Relaxed structures from a DFT study of an O vacancy near the interface of amorphous Y2O3 on amorphous SiO2

They can include metastable forms and reference structures, such as a clean host or a free molecule. Learned potentials proposed many of the starting structures, and made any amorphous part.

A reaction's end (HO129Si35Y40, charge +1), relaxed in r2SCAN:
205
Lattice="11 0 0 0 11 0 0 0 24.2653" pbc="T T T"
Si 1.229 5.912 0.159
Y 9.065 6.7 0.433
Y 7.29 9.645 0.444
O 10.395 2.291 0.544
O 10.781 5.265 0.51
Si 4.265 0.885 0.611
O 1.234 7.452 0.705
O 6.946 7.54 0.679
O 5.673 0.266 1.027
O 8.714 0.27 1.018
O 2.407 5.223 1.049
O 5.518 4.574 1.226
Y 5.104 6.679 1.151
O 9.132 8.597 1.435
O 7.937 3.093 1.694
O 3.798 8.373 1.713
O 3.287 1.555 1.757
O 0.787 0.076 1.89
Y 3.742 3.729 2.066
Y 10.081 3.968 2.275
O 8.656 5.863 2.391
Y 7.109 1.089 2.624
O 6.817 9.669 2.604
Y 2.081 7.057 2.798
Y 10.11 10.01 2.75
O 5.535 2.681 3.11
Y 7.592 7.749 3.139
Y 6.919 4.435 3.205
O 5.847 6.438 3.306
Y 1.848 1.058 3.468
O 0.447 2.821 3.589
O 3.297 5.158 3.685
O 0.497 5.673 3.714
O 0.695 8.593 3.706
Y 4.765 9.435 3.661
O 8.845 0.543 3.939
O 8.787 3.828 4.404
O 9.013 8.802 4.425
O 6.018 0.355 4.476
O 3.33 7.899 4.492
O 3.249 10.726 4.5
Y 10.362 7.14 4.822
O 2.913 2.522 4.914
Y 1.653 4.335 5.03
Y 9.94 2.034 5.12
Y 5.056 2.173 5.178
Y 4.548 6.181 5.196
O 6.271 8.418 5.217
O 0.609 0.352 5.325
O 5.975 4.284 5.408
Y 1.88 9.311 5.431
Y 7.586 10.273 5.388
O 8.942 6.366 6.283
Y 7.924 4.427 6.496
O 8.251 2.084 6.617
O 0.458 3.023 6.612
O 2.902 5.429 6.595
O 0.59 7.699 6.579
Y 2.1 1.419 6.751
O 4.293 1.459 7.187
Y 6.371 7.982 7.432
O 4.159 8.167 7.366
O 2.106 10.339 7.542
O 6.586 10.429 7.456
O 6.648 5.86 7.961
Y 2.35 7.053 7.98
Y 9.848 6.893 8.165
O 8.929 8.932 8.344
Y 7.641 1.137 8.441
Y 0.043 10.044 8.398
Y 4.348 10.268 8.397
O 9.135 4.541 8.535
Y 10.899 3.178 8.688
Y 4.337 2.856 8.833
O 9.908 1.155 9.023
O 2.099 2.24 8.988
O 0.823 5.336 8.962
O 0.557 8.108 9.154
O 6.551 2.893 9.369
O 5.863 8.697 9.511
H 0.305 5.797 9.66
Y 7.301 4.952 9.799
O 4.634 1.052 9.919
O 8.686 6.861 10.283
O 2.825 6.966 10.269
Y 7.811 9.037 10.329
O 3.25 9.696 10.345
O 0.72 10.605 10.386
O 7.731 0.196 10.522
O 3.844 4.092 10.669
Y 2.575 0.778 10.873
Y 1.971 5.141 10.953
Y 1.339 8.579 11.104
Y 9.88 0.664 11.214
O 5.649 5.96 11.172
Y 4.611 8.039 11.182
O 0.061 6.39 11.403
Y 6.177 1.558 11.544
Si 9.465 6.34 11.625
O 9.786 9.382 11.596
Si 4.835 4.728 11.841
O 8.764 4.861 11.787
O 8.341 2.269 12.092
O 0.809 1.516 12.262
Si 0.487 3.108 12.287
O 5.783 3.562 12.326
O 6.448 9.009 12.383
O 4.14 0.917 12.575
O 3.065 8.396 12.817
Si 8.762 3.602 12.883
O 3.714 5.444 12.909
O 9.02 7.257 12.91
O 1.747 3.984 13.032
Si 9.581 8.778 13.079
O 10.288 3.41 13.371
O 0.077 8.666 13.71
O 6.266 0.232 13.83
Si 6.917 9.691 13.778
O 8.566 9.797 13.819
Si 2.442 5.168 13.921
Si 4.607 0.468 14.036
O 1.378 6.407 13.999
O 7.903 4.079 14.137
Si 3.47 8.602 14.359
O 4.105 10.052 14.578
Si 0.872 7.741 14.811
O 4.491 7.456 14.912
O 6.601 8.892 15.148
O 4.16 1.534 15.16
O 6.857 6.283 15.185
O 2.156 8.549 15.306
O 2.75 4.799 15.442
Si 7.394 4.794 15.475
Si 5.933 7.509 15.669
O 6.16 3.93 16.044
O 0.124 4.253 15.99
O 10.941 7.522 16.096
O 2 2.576 16.444
Si 1.673 4.141 16.475
O 8.619 4.828 16.545
Si 3.379 1.76 16.563
O 9.397 2.311 16.84
Si 9.855 3.858 16.931
O 2.89 0.405 17.277
O 6.891 1.68 17.289
Si 5.946 3.018 17.349
O 5.794 7.467 17.298
O 4.388 2.648 17.455
Si 10.572 7.89 17.634
O 9.066 8.466 17.639
Si 8.409 1.558 17.888
O 1.76 4.902 17.905
O 4.165 9.329 17.98
O 8.959 0.062 18.096
O 6.789 9.72 18.084
Si 5.581 8.683 18.361
O 0.513 8.961 18.408
O 10.354 4.044 18.473
O 10.685 6.548 18.485
Si 8.337 9.633 18.485
Si 3.443 10.642 18.575
O 6.388 3.861 18.662
Si 0.442 5.177 18.843
O 4.485 0.65 19.286
O 8.378 2.285 19.341
O 2.369 10.174 19.683
Si 7.184 3.211 19.92
Si 1.084 9.228 19.909
O 5.609 8.446 19.968
O 8.469 9.285 20.073
O 0.875 5.236 20.381
Si 4.999 1.146 20.73
O 6.136 2.29 20.729
O 1.379 7.835 20.704
O 0.029 10.068 20.82
O 7.758 4.372 20.863
O 3.295 6.057 21.023
Si 1.715 6.326 21.233
O 8.393 6.907 21.309
Si 5.461 9.224 21.414
O 5.667 10.839 21.38
O 3.755 1.791 21.533
Si 8.289 8.51 21.46
O 5.889 6.099 21.609
Si 7.44 5.664 21.776
Si 4.396 5.809 22.184
O 4.159 8.859 22.184
O 6.893 8.873 22.233
Si 10.675 10.046 22.405
O 4.436 4.197 22.518
O 9.418 8.966 22.57
Si 3.657 2.794 22.806
O 1.343 6.112 22.787
O 10.186 0.48 23.021
O 8.006 1.885 23.335
O 7.781 5.291 23.309
O 0.986 9.787 23.259
O 2.23 2.776 23.466
O 4.056 6.637 23.506
Y 2.843 8.735 23.905
O 4.737 2.206 23.954
Y 6.796 3.439 24.093
O 3.281 10.918 24.082
Y 1.202 0.963 24.247
Si 9.252 1.353 24.16

A reaction's end (HO129Si35Y40, charge +1), relaxed in r2SCAN:
205
Lattice="11 0 0 0 11 0 0 0 24.2653" pbc="T T T"
Si 1.24 5.876 0.138
Y 9.093 6.685 0.378
O 10.408 2.263 0.507
O 10.786 5.236 0.477
Y 7.313 9.632 0.454
Si 4.28 0.844 0.598
O 1.246 7.418 0.684
O 6.965 7.54 0.664
O 8.732 0.249 1.007
O 2.401 5.177 1.031
O 5.657 0.2 1.093
Y 5.124 6.655 1.13
O 5.513 4.54 1.195
O 9.173 8.561 1.436
O 7.942 3.045 1.643
O 3.291 1.544 1.711
O 3.829 8.365 1.673
O 0.797 0.033 1.869
Y 3.744 3.716 2.075
Y 10.064 3.926 2.209
O 8.643 5.791 2.289
Y 7.165 1.078 2.628
O 6.911 9.65 2.645
Y 2.075 7.055 2.791
Y 10.171 9.94 2.786
O 5.559 2.658 3.094
Y 7.665 7.689 3.09
Y 6.93 4.409 3.165
O 5.897 6.432 3.262
Y 1.869 1.06 3.417
O 0.48 2.834 3.52
O 3.332 5.203 3.639
Y 4.805 9.461 3.592
O 0.725 8.573 3.745
O 0.525 5.725 3.782
O 8.899 0.477 3.958
O 8.742 3.749 4.33
O 3.387 7.944 4.433
O 6.074 0.355 4.474
O 9.037 8.653 4.494
O 3.324 10.78 4.478
O 2.968 2.542 4.824
Y 1.705 4.351 5.011
Y 10.456 7.114 5.041
Y 9.992 2.045 5.067
Y 4.594 6.248 5.147
O 0.663 0.33 5.242
Y 5.08 2.16 5.152
O 6.284 8.357 5.242
Y 7.614 10.197 5.345
O 6 4.322 5.395
Y 1.961 9.331 5.411
O 0.572 2.962 6.504
O 2.958 5.491 6.516
Y 7.859 4.35 6.552
O 9.486 5.853 6.555
Y 2.165 1.37 6.656
O 8.451 2.201 6.664
O 0.68 7.927 6.671
O 4.319 1.466 7.177
O 4.188 8.184 7.415
O 6.68 10.471 7.414
Y 6.404 8.062 7.484
O 2.163 10.351 7.523
O 7.049 6.034 8.023
Y 2.332 7.037 7.984
Y 0.065 9.956 8.328
Y 7.646 1.238 8.387
O 8.953 8.845 8.378
Y 4.344 10.311 8.399
Y 9.926 6.726 8.494
Y 0.123 3.153 8.564
O 6.557 3.206 8.743
Y 4.333 2.916 8.801
O 0.874 5.299 8.781
O 9.936 1.157 8.95
O 2.109 2.157 8.925
O 9.251 4.413 9.223
O 0.551 8.111 9.249
O 5.852 8.825 9.528
O 4.737 1.175 9.948
Y 7.119 5.011 9.938
H 9.597 4.262 10.127
O 2.765 7.092 10.336
Y 7.821 9.125 10.306
O 8.512 6.922 10.443
O 3.263 9.825 10.353
O 0.72 10.648 10.357
O 7.713 0.305 10.466
O 3.561 4.217 10.545
Y 1.63 5.337 10.758
Y 2.562 0.861 10.853
O 5.441 6.075 11.044
Y 9.9 0.747 11.108
Y 4.562 8.171 11.185
Y 1.293 8.679 11.171
O 10.891 6.529 11.526
Si 4.633 4.793 11.645
O 9.747 9.482 11.65
Y 6.162 1.46 11.656
O 5.765 3.645 11.749
Si 9.313 6.452 11.784
O 8.633 4.961 11.957
O 8.268 2.329 12.053
O 0.8 1.606 12.206
Si 0.381 3.177 12.245
O 6.427 9.182 12.386
O 4.108 0.965 12.637
O 3.049 8.52 12.846
Si 8.679 3.609 12.929
O 1.625 4.111 12.893
O 3.763 5.371 12.948
O 8.898 7.404 13.048
Si 9.539 8.902 13.145
O 10.21 3.405 13.394
Si 2.401 5.19 13.836
O 0.042 8.736 13.755
Si 6.896 9.777 13.819
O 6.222 0.315 13.921
O 8.537 9.94 13.882
O 1.407 6.487 13.968
Si 4.551 0.522 14.111
O 7.731 3.949 14.172
Si 3.441 8.663 14.396
O 4.09 10.102 14.668
Si 0.858 7.779 14.815
O 4.455 7.493 14.909
O 6.799 6.266 15.134
O 6.589 8.892 15.135
O 4.087 1.6 15.213
O 2.664 4.741 15.348
O 2.125 8.601 15.336
Si 7.299 4.777 15.485
Si 5.907 7.51 15.642
O 0.053 4.25 15.935
O 6.053 3.979 16.115
O 10.944 7.487 16.099
Si 1.6 4.162 16.428
O 1.928 2.598 16.525
O 8.557 4.824 16.513
Si 3.311 1.793 16.628
O 9.34 2.312 16.807
Si 9.801 3.858 16.894
O 2.849 0.412 17.31
O 6.835 1.709 17.302
O 5.791 7.453 17.272
Si 5.879 3.038 17.405
O 4.324 2.662 17.534
Si 10.557 7.888 17.625
O 9.068 8.501 17.596
O 1.69 4.99 17.823
Si 8.365 1.569 17.871
O 4.154 9.313 17.942
O 8.92 0.077 18.082
O 6.773 9.712 18.063
Si 5.569 8.669 18.334
O 10.323 4.051 18.427
O 0.528 8.937 18.393
O 10.599 6.561 18.508
Si 8.321 9.638 18.464
Si 3.44 10.616 18.571
O 6.348 3.867 18.716
Si 0.395 5.196 18.808
O 4.511 0.6 19.274
O 8.371 2.296 19.322
O 2.385 10.135 19.69
Si 7.175 3.191 19.939
O 5.599 8.425 19.939
Si 1.095 9.191 19.898
O 8.463 9.267 20.048
O 0.866 5.212 20.337
Si 5.005 1.103 20.722
O 6.154 2.236 20.737
O 1.394 7.795 20.684
O 0.032 10.026 20.802
O 7.761 4.336 20.891
O 3.293 5.988 21.008
Si 1.716 6.281 21.209
O 8.393 6.883 21.28
Si 8.288 8.486 21.435
Si 5.456 9.182 21.397
O 5.654 10.798 21.39
O 3.753 1.763 21.5
O 5.885 6.077 21.586
Si 7.435 5.651 21.766
Si 4.399 5.764 22.171
O 4.153 8.8 22.154
O 6.892 8.836 22.21
Si 10.68 10.011 22.388
O 4.471 4.15 22.509
O 9.418 8.934 22.551
Si 3.684 2.746 22.789
O 1.34 6.073 22.762
O 10.193 0.446 23
O 0.993 9.752 23.239
O 8.011 1.846 23.309
O 7.773 5.291 23.302
O 2.261 2.736 23.454
O 4.054 6.589 23.492
O 4.782 2.127 23.908
Y 2.853 8.698 23.882
Si 9.259 1.322 24.136
Y 6.8 3.413 24.056
O 3.298 10.877 24.064
Y 1.217 0.928 24.225

A reaction's end (HO129Si35Y40, charge +1), relaxed in r2SCAN:
205
Lattice="11 0 0 0 11 0 0 0 24.2653" pbc="T T T"
Si 1.242 5.908 0.157
Y 9.085 6.682 0.382
Y 7.31 9.624 0.45
O 10.397 2.278 0.516
O 10.797 5.249 0.487
Si 4.273 0.849 0.608
O 1.241 7.444 0.713
O 6.962 7.53 0.658
O 8.734 0.245 1.013
O 2.419 5.214 1.034
O 5.658 0.203 1.073
Y 5.123 6.656 1.142
O 5.521 4.544 1.204
O 9.166 8.558 1.433
O 3.284 1.538 1.727
O 7.94 3.037 1.669
O 3.828 8.364 1.688
O 0.791 0.066 1.879
Y 3.741 3.711 2.047
Y 10.063 3.936 2.221
O 8.633 5.789 2.288
Y 7.138 1.06 2.63
O 6.887 9.635 2.626
Y 2.091 7.074 2.808
Y 10.151 9.967 2.759
O 5.539 2.644 3.09
Y 7.664 7.689 3.105
Y 6.923 4.396 3.182
O 5.894 6.422 3.278
Y 1.868 1.049 3.455
O 0.472 2.834 3.533
O 3.327 5.169 3.642
Y 4.813 9.427 3.611
O 0.52 5.749 3.779
O 0.761 8.636 3.752
O 8.881 0.495 3.95
O 8.784 3.8 4.356
O 9.048 8.731 4.439
O 6.07 0.341 4.487
O 3.396 7.912 4.463
O 3.335 10.755 4.461
O 2.93 2.521 4.883
Y 1.681 4.344 4.993
Y 10.466 7.203 4.986
Y 9.963 2.038 5.073
Y 5.059 2.149 5.159
Y 4.592 6.178 5.16
O 6.304 8.358 5.236
O 0.67 0.361 5.309
O 6.007 4.269 5.384
Y 7.609 10.202 5.375
Y 2.002 9.342 5.454
O 9.184 6.236 6.438
O 0.48 3.024 6.519
Y 7.95 4.437 6.509
O 2.942 5.45 6.523
Y 2.109 1.437 6.743
O 8.382 2.177 6.668
O 0.699 7.889 6.67
O 4.295 1.503 7.196
O 4.151 8.195 7.367
O 6.649 10.433 7.449
Y 6.355 7.966 7.455
O 2.16 10.394 7.566
O 6.648 5.844 7.955
Y 2.353 7.007 7.972
Y 7.67 1.171 8.421
Y 9.976 6.704 8.415
O 8.996 8.867 8.406
Y 0.074 9.938 8.37
Y 4.349 10.279 8.406
Y 10.89 3.219 8.536
O 9.082 4.487 8.656
Y 4.294 2.894 8.847
O 0.849 5.27 8.799
O 9.916 1.163 9.028
O 2.038 2.258 9.016
O 0.602 8.082 9.24
O 6.507 2.882 9.354
O 5.848 8.716 9.512
Y 7.241 4.936 9.838
O 4.587 1.075 9.924
O 2.808 6.978 10.308
Y 7.816 9.042 10.291
O 8.613 6.844 10.373
O 3.246 9.715 10.36
O 0.705 10.605 10.415
O 7.713 0.214 10.497
O 3.668 4.123 10.673
Y 1.734 5.235 10.719
Y 2.557 0.786 10.846
O 5.548 5.976 11.104
Y 9.846 0.647 11.159
H 0.065 3.666 11.202
Y 4.597 8.063 11.191
Y 1.33 8.602 11.167
Y 6.144 1.557 11.51
O 10.988 6.415 11.528
O 9.742 9.386 11.613
Si 9.398 6.362 11.723
Si 4.723 4.749 11.779
O 8.726 4.868 11.89
O 8.34 2.269 12.1
O 0.759 1.607 12.242
O 5.75 3.597 12.169
O 6.424 9.049 12.387
O 4.098 0.958 12.585
Si 0.438 3.116 12.589
O 3.057 8.441 12.84
Si 8.659 3.592 12.94
O 1.669 4.082 12.997
O 3.739 5.444 12.964
O 8.95 7.298 12.994
Si 9.535 8.815 13.108
O 10.18 3.414 13.522
O 0.039 8.717 13.733
O 6.237 0.275 13.831
Si 6.888 9.731 13.779
O 8.535 9.859 13.834
Si 2.433 5.245 13.901
Si 4.582 0.512 14.041
O 1.378 6.477 14.016
O 7.754 4.011 14.176
Si 3.447 8.652 14.382
O 4.09 10.099 14.601
Si 0.85 7.799 14.826
O 4.45 7.495 14.944
O 6.575 8.917 15.143
O 4.136 1.577 15.17
O 6.819 6.302 15.162
O 2.124 8.624 15.32
O 2.698 4.794 15.409
Si 7.319 4.812 15.498
Si 5.909 7.534 15.664
O 0.087 4.269 15.982
O 6.075 4.004 16.115
O 10.926 7.539 16.107
O 1.96 2.586 16.435
Si 1.638 4.155 16.464
O 8.579 4.843 16.527
Si 3.346 1.779 16.573
O 9.362 2.329 16.823
Si 9.816 3.877 16.924
O 2.871 0.418 17.283
O 6.852 1.718 17.28
O 5.794 7.474 17.293
Si 5.891 3.044 17.388
O 4.335 2.665 17.487
Si 10.559 7.905 17.644
O 9.055 8.484 17.648
Si 8.374 1.573 17.869
O 1.73 4.916 17.892
O 4.154 9.333 17.969
O 8.928 0.079 18.074
O 6.771 9.734 18.084
Si 5.57 8.688 18.355
O 0.515 8.968 18.405
O 10.321 4.063 18.463
O 10.662 6.562 18.494
Si 8.319 9.65 18.486
Si 3.44 10.647 18.571
O 6.341 3.86 18.712
Si 0.417 5.188 18.841
O 4.497 0.645 19.277
O 8.361 2.29 19.325
O 2.371 10.181 19.684
Si 7.173 3.199 19.939
Si 1.095 9.221 19.907
O 5.603 8.434 19.957
O 8.453 9.304 20.075
O 0.862 5.234 20.377
Si 4.998 1.128 20.732
O 1.408 7.821 20.679
O 6.149 2.26 20.755
O 0.03 10.041 20.82
O 7.773 4.357 20.866
O 3.296 6.006 21.019
Si 1.723 6.314 21.226
O 8.389 6.904 21.29
Si 5.447 9.2 21.408
O 5.648 10.816 21.383
O 3.75 1.781 21.521
Si 8.277 8.507 21.453
O 5.89 6.079 21.583
Si 7.441 5.657 21.762
Si 4.406 5.779 22.178
O 4.136 8.826 22.155
O 6.879 8.854 22.227
Si 10.677 10.025 22.405
O 4.468 4.168 22.524
O 9.408 8.954 22.568
Si 3.68 2.767 22.809
O 1.351 6.132 22.782
O 10.195 0.463 23.01
O 8.002 1.844 23.322
O 7.781 5.282 23.293
O 0.986 9.76 23.258
O 2.26 2.764 23.481
O 4.073 6.614 23.495
O 4.771 2.15 23.934
Y 2.851 8.71 23.896
Si 9.255 1.328 24.148
Y 6.805 3.416 24.073
O 3.291 10.891 24.065
Y 1.215 0.947 24.243

A reaction's end (HO129Si35Y40, charge +1), relaxed in r2SCAN:
205
Lattice="11 0 0 0 11 0 0 0 24.2653" pbc="T T T"
Si 1.225 5.908 0.149
Y 9.069 6.694 0.407
Y 7.297 9.642 0.445
O 10.398 2.287 0.543
O 10.778 5.258 0.496
Si 4.267 0.87 0.604
O 1.228 7.445 0.702
O 6.946 7.544 0.665
O 5.666 0.241 1.042
O 8.721 0.261 1.022
O 2.397 5.214 1.038
Y 5.107 6.671 1.143
O 5.514 4.561 1.211
O 9.141 8.583 1.431
O 3.281 1.545 1.738
O 7.937 3.065 1.69
O 3.803 8.369 1.701
O 0.79 0.06 1.89
Y 3.735 3.722 2.046
Y 10.075 3.963 2.26
O 8.637 5.829 2.338
Y 7.114 1.075 2.631
O 6.844 9.661 2.619
Y 2.065 7.051 2.804
Y 10.125 9.984 2.758
O 5.529 2.663 3.097
Y 7.62 7.722 3.114
Y 6.917 4.419 3.193
O 5.864 6.431 3.279
Y 1.858 1.052 3.462
O 0.458 2.822 3.565
Y 4.774 9.423 3.636
O 3.304 5.158 3.655
O 0.7 8.592 3.732
O 0.489 5.697 3.764
O 8.857 0.52 3.951
O 8.795 3.834 4.396
O 9.024 8.76 4.431
O 6.032 0.353 4.492
O 3.345 7.901 4.468
O 3.28 10.727 4.485
O 2.915 2.508 4.908
Y 10.389 7.154 4.935
Y 1.677 4.334 5.023
Y 9.952 2.036 5.1
Y 5.053 2.178 5.169
Y 4.572 6.19 5.174
O 6.295 8.367 5.214
O 0.638 0.35 5.314
O 6 4.281 5.379
Y 1.91 9.315 5.432
Y 7.591 10.228 5.369
O 9.014 6.356 6.436
Y 7.933 4.44 6.509
O 2.964 5.414 6.537
O 0.479 2.997 6.571
O 0.673 7.744 6.617
O 8.326 2.137 6.662
Y 2.1 1.406 6.752
O 4.289 1.485 7.195
O 4.218 8.132 7.322
Y 6.442 7.891 7.421
O 6.642 10.409 7.45
O 2.145 10.339 7.547
Y 2.376 7.005 7.947
O 6.588 5.774 7.959
Y 4.406 10.203 8.315
Y 7.651 1.147 8.429
Y 10.017 6.739 8.358
O 9.027 8.901 8.42
Y 0.083 10.003 8.453
Y 10.885 3.246 8.607
O 9.087 4.504 8.593
O 0.867 5.288 8.748
Y 4.307 2.855 8.865
O 9.911 1.15 9.08
O 2.054 2.179 9.1
O 0.631 8.109 9.208
O 6.521 2.865 9.393
O 5.891 8.63 9.477
Y 7.259 4.928 9.826
O 4.678 1.002 9.892
O 8.646 6.825 10.34
O 2.833 6.98 10.288
Y 7.825 9.007 10.285
O 3.313 9.632 10.27
O 7.71 0.186 10.509
O 0.742 10.596 10.508
O 3.716 4.124 10.654
Y 1.769 5.212 10.667
Y 2.752 0.605 10.847
H 0.929 1.962 10.987
O 5.599 5.943 11.127
Y 9.761 0.63 11.193
Y 4.63 8.013 11.172
Y 1.331 8.538 11.169
Y 6.166 1.558 11.53
O 0.017 6.455 11.505
O 9.732 9.374 11.595
Si 9.425 6.352 11.698
Si 4.739 4.735 11.798
O 8.723 4.871 11.896
O 0.849 1.788 11.957
O 8.296 2.259 12.103
O 5.718 3.563 12.241
Si 0.341 3.418 12.26
O 6.434 9.047 12.383
O 4.142 0.908 12.598
O 3.095 8.51 12.815
Si 8.681 3.577 12.934
O 3.748 5.473 12.945
O 1.652 4.128 12.981
O 8.968 7.286 12.973
Si 9.544 8.804 13.093
O 10.216 3.316 13.429
O 0.048 8.738 13.714
Si 6.905 9.719 13.777
O 8.552 9.855 13.82
O 6.275 0.271 13.852
Si 2.424 5.263 13.868
O 1.401 6.529 13.989
Si 4.626 0.505 14.072
O 7.814 4.004 14.194
Si 3.468 8.671 14.371
O 4.135 10.098 14.64
Si 0.864 7.83 14.815
O 4.456 7.498 14.924
O 6.601 8.898 15.137
O 4.156 1.585 15.171
O 6.815 6.287 15.16
O 2.137 8.664 15.297
O 2.684 4.825 15.384
Si 7.331 4.804 15.502
Si 5.91 7.526 15.658
O 0.07 4.27 15.963
O 6.088 3.984 16.102
O 10.943 7.571 16.096
O 1.965 2.6 16.404
Si 1.628 4.167 16.427
O 8.574 4.853 16.55
Si 3.347 1.795 16.566
O 9.35 2.334 16.829
Si 9.814 3.88 16.924
O 2.865 0.436 17.279
O 6.843 1.715 17.3
O 5.782 7.48 17.287
Si 5.89 3.047 17.39
O 4.331 2.68 17.486
Si 10.562 7.919 17.635
O 9.057 8.495 17.633
Si 8.368 1.581 17.883
O 1.727 4.923 17.861
O 4.152 9.35 17.962
O 8.925 0.087 18.089
O 6.77 9.733 18.08
Si 5.562 8.695 18.35
O 0.506 8.982 18.411
O 10.331 4.065 18.458
O 10.665 6.568 18.471
Si 8.318 9.653 18.482
Si 3.433 10.662 18.567
O 6.338 3.873 18.709
Si 0.425 5.195 18.82
O 4.486 0.661 19.276
O 8.357 2.306 19.336
O 2.368 10.188 19.681
Si 7.163 3.214 19.943
Si 1.085 9.239 19.911
O 5.589 8.447 19.954
O 8.455 9.296 20.069
O 0.871 5.247 20.355
Si 4.986 1.142 20.732
O 1.385 7.839 20.692
O 6.137 2.274 20.755
O 0.027 10.07 20.823
O 7.752 4.372 20.877
O 3.289 6.044 21.017
Si 1.712 6.327 21.222
O 8.383 6.912 21.308
Si 5.44 9.213 21.407
O 5.637 10.829 21.38
O 3.738 1.793 21.524
Si 8.275 8.516 21.455
O 5.88 6.102 21.606
Si 7.429 5.67 21.779
Si 4.389 5.802 22.182
O 4.138 8.836 22.17
O 6.876 8.872 22.223
Si 10.671 10.044 22.408
O 4.439 4.188 22.514
O 9.403 8.973 22.566
Si 3.659 2.786 22.805
O 1.331 6.115 22.774
O 10.19 0.479 23.024
O 8.007 1.869 23.334
O 7.771 5.293 23.309
O 0.98 9.775 23.261
O 2.239 2.773 23.478
O 4.044 6.625 23.505
O 4.748 2.184 23.939
Y 2.839 8.724 23.904
Y 6.8 3.429 24.088
O 3.284 10.906 24.068
Si 9.253 1.346 24.165
Y 1.206 0.956 24.253
